Relaxed structures from a DFT study of gaseous NiCl2(C2H4); name: dichloro(ethylene)nickel

They can include metastable forms and fragments. An ion may have rearranged or come apart. Learned potentials proposed many of the starting structures.

The neutral form of NiCl2(C2H4) (2 C, 2 Cl, 4 H and 1 Ni atoms, triplet), relaxed in ωB97X-D3(BJ):
9
pbc="F F F"
Ni -0.872 -0.944 -0.637
Cl -1.483 -2.093 1.039
Cl -0.717 -0.305 -2.655
C 1.021 0.131 0.273
C -0.018 0.96 0.463
H 1.301 -0.597 1.028
H 1.637 0.201 -0.618
H -0.266 1.722 -0.269
H -0.603 0.924 1.376

The cation of NiCl2(C2H4) (2 C, 2 Cl, 4 H and 1 Ni atoms, charge +1, doublet), relaxed in ωB97X-D3(BJ):
9
pbc="F F F"
Ni -0.746 -0.943 -1.084
Cl -1.449 -1.004 0.996
Cl 0.087 -0.854 -2.922
C 0.412 0.406 -0.269
C -0.034 0.196 1.148
H 1.427 0.109 -0.515
H 0.076 1.318 -0.757
H -0.463 1.077 1.62
H 0.689 -0.306 1.783

The anion of NiCl2(C2H4) (2 C, 2 Cl, 4 H and 1 Ni atoms, charge -1, doublet), relaxed in ωB97X-D3(BJ):
9
pbc="F F F"
Ni -0.721 -0.792 -0.531
Cl -1.539 -2.158 1.064
Cl -0.734 -0.335 -2.738
C 0.99 0.081 0.246
C -0.073 0.925 0.43
H 1.312 -0.589 1.036
H 1.653 0.201 -0.605
H -0.274 1.728 -0.272
H -0.615 0.939 1.37

The neutral form of NiCl(C2H4) (2 C, 1 Cl, 4 H and 1 Ni atoms, doublet), relaxed in ωB97X-D3(BJ):
8
pbc="F F F"
Ni 0.795 -0.912 -0.271
Cl 2.096 -2.569 -0.26
C 0.096 0.93 0.24
C -0.956 0.109 -0.087
H 0.389 1.092 1.272
H 0.508 1.624 -0.488
H -1.397 0.136 -1.08
H -1.53 -0.409 0.675

The cation of NiCl(C2H4) (2 C, 1 Cl, 4 H and 1 Ni atoms, charge +1, triplet), relaxed in ωB97X-D3(BJ):
8
pbc="F F F"
Ni 0.951 -0.941 -0.392
Cl 2.087 -2.613 -0.159
C 0.01 0.936 0.369
C -0.967 0.19 -0.204
H 0.223 0.866 1.433
H 0.525 1.714 -0.193
H -1.263 0.35 -1.239
H -1.566 -0.502 0.385

The anion of NiCl(C2H4) (2 C, 1 Cl, 4 H and 1 Ni atoms, charge -1, singlet), relaxed in ωB97X-D3(BJ):
8
pbc="F F F"
Ni 0.549 -1.022 -0.182
Cl 1.566 -2.917 -0.527
C 0.354 0.824 0.216
C -0.901 0.195 -0.032
H 0.638 1.087 1.237
H 0.789 1.484 -0.537
H -1.422 0.373 -0.974
H -1.573 -0.025 0.8
